Relaxed structures: GaAs0.5Sb0.5/In0.25Al0.75As on In0.05Ga0.95As(001)

Each layer is strained to the substrate's lattice, and an alloy is one quasirandom cell.

Bulk In0.25Al0.75As, strained in its (001) plane (12 Al, 16 As and 4 In atoms), relaxed in r2SCAN+rVV10:
32
Lattice="8.0228 0 0 0 8.0228 0 0 0 11.7171" pbc="T T T"
Al 4.059 4.029 0.707
Al 7.972 4.033 0.705
Al 4.067 8.004 0.709
In 7.967 8 0.706
As 2.001 4.013 2.016
As 2.103 8.022 2.107
As 6.016 4.024 2.22
As 5.917 8.016 2.312
In 2.017 2.03 3.689
Al 6.003 2.025 3.692
In 2.018 5.994 3.69
Al 6.004 6.001 3.686
As 4.107 2.015 5.234
As 7.926 2.007 5.214
As 4.12 6.007 5.214
As 7.915 6.016 5.193
Al 4.051 4.023 6.616
Al 7.976 4.024 6.615
Al 4.055 8.009 6.619
Al 7.979 8.01 6.616
As 2.013 4.107 7.949
As 2.007 7.928 7.97
As 6.017 0.001 8.099
As 6.002 4.01 8.078
In 2.03 2.018 9.497
Al 5.999 2.019 9.498
Al 2.027 6.003 9.489
Al 6.003 6.004 9.497
As 8.017 5.919 10.868
As 4.126 2.003 11.05
As 7.916 2.103 10.96
As 4.027 6.017 10.958

A superlattice of the two layers (17 Al, 38 As, 24 Ga, 7 In and 10 Sb atoms), relaxed in r2SCAN:
96
Lattice="8.0228 0 0 0 8.0228 0 0 0 35.7552" pbc="T T T"
Ga 7.985 0.026 0.849
Ga 7.918 3.979 0.789
Ga 4.042 0.004 0.892
Ga 4.124 4.011 0.867
As 1.984 0.026 2.267
As 6.032 0.016 2.327
Sb 1.984 3.997 2.324
As 6.048 3.991 2.345
Ga 6.082 6.021 3.711
Ga 6.027 1.996 3.781
Ga 1.914 6.139 3.778
Ga 2.003 1.895 3.85
As 4.039 1.952 5.237
As 8.003 1.969 5.239
As 7.988 6.06 5.23
Sb 4.022 6.046 5.288
Ga 0 4.016 6.595
Ga 7.948 0.004 6.709
Ga 4.004 3.879 6.714
Ga 4.118 0.11 6.833
Sb 1.981 0.038 8.304
As 6.073 0.051 8.271
Sb 1.964 3.964 8.291
Sb 6.052 3.981 8.28
Ga 6.023 6.139 9.732
Ga 6.121 1.901 9.856
Ga 2.014 6.01 9.857
Ga 1.884 2.002 9.983
Sb 4.04 1.959 11.423
As 7.974 1.951 11.442
Sb 7.989 6.045 11.419
Sb 4.058 6.073 11.421
Ga 7.917 3.9 12.886
Ga 0.004 0.085 13.022
Ga 4.139 4.014 12.962
Ga 4.001 0.007 13.132
Sb 2 3.985 14.413
As 6.046 3.971 14.441
As 1.968 0.041 14.524
As 6.05 0.031 14.481
Ga 6.101 6 15.818
Ga 6.01 2.013 15.935
Ga 1.909 6.079 15.937
Ga 2.03 1.962 16.046
As 7.991 2.087 17.365
As 7.973 5.932 17.363
Sb 4.051 6.029 17.412
As 4.062 1.992 17.454
In 7.951 0.002 18.9
Al 7.977 4.003 18.872
Al 4.082 0.09 18.985
Al 4.051 3.919 18.957
As 1.98 3.992 20.238
As 2.081 0.018 20.331
As 6.037 3.987 20.432
As 5.941 0.026 20.561
In 1.991 2.028 21.94
In 2.02 5.993 21.899
Al 6.005 5.993 21.89
Al 6.022 2.034 21.959
As 4.123 6.004 23.43
As 7.914 6.014 23.412
As 4.1 2.019 23.47
As 7.926 2.011 23.489
Al 4.054 8.006 24.85
Al 4.05 4.029 24.852
Al 7.976 4.038 24.864
Al 7.978 7.999 24.861
As 2.014 4.113 26.194
As 2.009 7.925 26.212
As 5.999 4.016 26.323
As 6.012 8.022 26.341
In 2.028 2.02 27.744
Al 5.998 2.02 27.744
Al 2.025 6.004 27.737
Al 6.001 6.006 27.745
As 8.015 5.921 29.119
As 7.913 2.105 29.215
As 4.024 6.017 29.203
As 4.125 2.006 29.302
Al 4.058 4.037 30.678
Al 7.966 4.038 30.681
Al 4.057 7.998 30.672
In 7.973 8 30.683
As 2.001 4.024 31.989
As 2.109 8.014 32.093
As 6.008 4.039 32.206
As 5.907 8.002 32.27
Al 5.987 2.01 33.637
In 2.039 2.039 33.661
In 2.021 5.988 33.691
Al 5.998 6.018 33.689
As 7.915 1.989 35.128
As 4.125 2.013 35.216
As 4.116 6.015 35.233
As 7.918 6.028 35.194
